Relaxed structures from a DFT study of a free-standing (001) film of 6 cation layers cut from monoclinic (P21/c) HfO2; at -1.5% biaxial strain, bare

They can include metastable forms, forms that only their symmetry keeps from distorting, and reference structures, such as a clean host or a free molecule. Many lattices were held, and may come from another functional. Learned potentials proposed many of the starting structures, and made any amorphous part.

A bulk crystal (HfO2), relaxed in r2SCAN+rVV10 with the lattice of the film's plane held:
{"group": "P2_1/c", "cell": {"a": 5.01, "b": 5.105, "c": 5.323, "beta": 98.85}, "sites": [["Hf", "4e", 0.2782, 0.0414, 0.2084], ["O", "4e", 0.0737, 0.1627, 0.8431], ["O", "4e", 0.4431, 0.7411, 0.9797]]}

A film (12 Hf and 24 O atoms), relaxed in r2SCAN+rVV10:
36
Lattice="5.0105 0 0 0 5.1051 0 0 0 29.4" pbc="T T F"
O 4.016 1.469 7.012
O 1.29 4.07 7.297
Hf 2.803 0.196 7.927
Hf 0.128 2.701 8.168
O 1.586 1.468 8.739
O 3.589 3.8 9.09
O 3.967 1.202 9.609
O 0.912 3.528 10.054
Hf 2.514 2.347 10.522
Hf 4.735 4.893 10.905
O 1.301 0.989 11.357
O 3.181 3.819 11.854
O 3.647 1.315 12.216
O 0.509 4.137 12.75
Hf 2.126 0.217 13.17
Hf 4.312 2.763 13.576
O 0.914 1.587 13.992
O 2.774 3.855 14.538
O 3.252 1.252 14.862
O 0.101 3.52 15.408
Hf 1.714 2.344 15.824
Hf 3.9 4.89 16.23
O 0.506 0.97 16.65
O 2.38 3.792 17.184
O 2.845 1.288 17.546
O 4.725 4.118 18.042
Hf 1.291 0.214 18.495
Hf 3.512 2.76 18.878
O 0.104 1.579 19.347
O 2.059 3.905 19.791
O 2.437 1.307 20.311
O 4.44 3.64 20.661
Hf 0.888 2.406 21.232
Hf 3.224 4.911 21.473
O 4.736 1.037 22.104
O 2.01 3.638 22.388
